Relaxed structures: I4/m Hf5Te4(100) on P3121 Te(10-10)

2 cells of Hf5Te4(100) on 3 of Te(10-10), with [001] along [1-21-3]; the film is strained by +2.6% and −3.4% in the plane and +0.4% along its normal. The learned potential PET-MAD placed the film on the substrate, for up to three pairs of terminations. DFT then relaxed up to 6 Å on each side of the interface, with the rest of the substrate held and the rest of the film rigid, and the same atoms of each slab alone.

The interface (30 Hf and 78 Te atoms), relaxed in r2SCAN+rVV10:
108
Lattice="4.4666 5.9503 0 -8.9331 5.9503 0 0 0 53.76" pbc="T T F"
Te -6.184 5.838 7.16
Te -1.718 5.838 7.16
Te 2.749 5.838 7.16
Te 1.069 1.902 8.073
Te -3.398 7.852 8.073
Te 1.069 7.852 8.073
Te -1.65 3.876 9.185
Te 2.817 3.876 9.185
Te -1.65 9.826 9.185
Te -8.361 5.936 11.081
Te -3.894 5.936 11.081
Te 0.573 5.936 11.081
Te -1.185 1.983 12.094
Te -5.651 7.934 12.094
Te -1.185 7.934 12.094
Te -3.874 3.967 13.12
Te 0.592 3.967 13.12
Te -3.874 9.917 13.12
Te -6.107 5.95 14.936
Te -1.641 5.95 14.936
Te 2.826 5.95 14.936
Te 1.048 1.983 15.962
Te -3.418 7.934 15.962
Te 1.048 7.934 15.962
Te -1.641 3.967 16.988
Te 2.826 3.967 16.988
Te -1.641 9.917 16.988
Te -8.341 5.95 18.804
Te -3.874 5.95 18.804
Te 0.592 5.95 18.804
Te -1.185 1.983 19.83
Te -5.651 7.934 19.83
Te -1.185 7.934 19.83
Te -3.874 3.967 20.856
Te 0.592 3.967 20.856
Te -3.874 9.917 20.856
Te -6.107 5.95 22.672
Te -1.641 5.95 22.672
Te 2.826 5.95 22.672
Te 1.048 1.983 23.698
Te -3.418 7.934 23.698
Te 1.048 7.934 23.698
Te 2.7 4.042 24.676
Te -1.529 9.818 24.674
Te -1.827 4.098 24.791
Te -3.71 11.287 26.406
Te -0.815 6.761 26.68
Te -1.285 1.145 27.441
Te 1.02 3.143 27.805
Te -6.539 6.403 28.392
Te -4.735 4.075 28.527
Te -2.931 6.57 28.453
Te -5.46 9.906 29.121
Te 0.523 6.499 29.743
Te -1.71 3.51 29.934
Hf 3.262 6.624 30.397
Hf 1.079 3.865 30.634
Te -2.592 8.806 30.577
Hf -4.239 2.946 31.234
Hf -1.817 6.098 31.273
Te -7.8 7.354 32.133
Te -5.531 10.434 32.382
Hf -1.295 3.209 32.827
Hf 0.965 6.236 32.801
Te -3.795 5.061 33.193
Te -1.423 7.958 33.481
Hf 1.46 3.521 34.245
Hf -0.723 0.599 34.297
Hf -3.506 2.654 34.867
Hf -1.416 5.495 34.859
Te -7.317 5.052 35.118
Te -5.103 8.02 35.119
Te -0.85 2.93 35.886
Te 1.383 5.905 35.886
Hf -4.6 5.405 36.132
Hf -2.366 8.38 36.132
Hf -7.431 7.393 36.752
Hf -5.197 10.368 36.752
Te -4.391 2.962 37.63
Te -2.158 5.937 37.63
Hf -6.877 4.727 38.18
Hf -4.644 7.702 38.18
Te -0.433 0.536 38.727
Te 1.8 3.511 38.727
Hf -4.089 5.03 39.606
Hf -1.855 8.005 39.606
Hf -6.925 7.023 40.222
Hf -4.691 9.998 40.222
Te -1.739 3.548 40.472
Te 0.494 6.523 40.472
Te -6.434 4.405 41.218
Te -4.201 7.381 41.218
Hf -1.219 0.894 41.491
Hf 1.014 3.87 41.491
Hf -4.091 2.966 42.107
Hf -1.858 5.942 42.107
Te -7.698 7.337 43.027
Te -5.465 10.313 43.027
Hf -1.29 3.233 43.468
Hf 0.943 6.208 43.468
Te -3.748 5.038 44.152
Te -1.514 8.014 44.152
Hf -0.932 0.66 44.796
Hf 1.301 3.635 44.796
Hf -3.395 2.47 45.378
Hf -1.161 5.445 45.378
Te -0.825 2.887 46.633
Te 1.408 5.862 46.633

The strained slab of I4/m Hf5Te4(100) alone (30 Hf and 24 Te atoms), relaxed in r2SCAN+rVV10:
54
Lattice="4.4666 5.9503 0 -8.9331 5.9503 0 0 0 30.24" pbc="T T F"
Te -1.742 3.575 6.691
Te 0.491 6.55 6.691
Hf -1.401 1.012 7.917
Hf 0.832 3.987 7.917
Hf -3.894 2.837 8.514
Hf -1.661 5.813 8.514
Te -7.743 7.373 9.164
Te -5.51 10.348 9.164
Hf -1.294 3.234 9.822
Hf 0.939 6.209 9.822
Te -3.809 5.067 10.288
Te -1.576 8.042 10.288
Hf -0.7 0.527 11.198
Hf 1.533 3.502 11.198
Hf -3.585 2.581 11.789
Hf -1.352 5.556 11.789
Te -7.305 5.034 12.076
Te -5.072 8.009 12.076
Te -0.825 2.912 12.828
Te 1.408 5.887 12.828
Hf -4.574 5.387 13.075
Hf -2.341 8.363 13.075
Hf -7.405 7.375 13.695
Hf -5.172 10.35 13.695
Te -4.366 2.944 14.572
Te -2.133 5.92 14.572
Hf -6.852 4.709 15.122
Hf -4.619 7.685 15.122
Te -0.408 0.518 15.669
Te 1.825 3.494 15.669
Hf -4.063 5.012 16.548
Hf -1.83 7.987 16.548
Hf -6.899 7.006 17.164
Hf -4.666 9.981 17.164
Te -1.714 3.53 17.414
Te 0.519 6.505 17.414
Te -6.409 4.388 18.16
Te -4.176 7.363 18.16
Hf -1.194 0.877 18.433
Hf 1.04 3.852 18.433
Hf -4.066 2.949 19.05
Hf -1.833 5.924 19.05
Te -7.673 7.32 19.969
Te -5.439 10.295 19.969
Hf -1.264 3.215 20.411
Hf 0.969 6.19 20.411
Te -3.722 5.021 21.094
Te -1.489 7.996 21.094
Hf -0.906 0.642 21.738
Hf 1.327 3.617 21.738
Hf -3.369 2.452 22.321
Hf -1.136 5.427 22.321
Te -0.8 2.869 23.576
Te 1.433 5.844 23.576
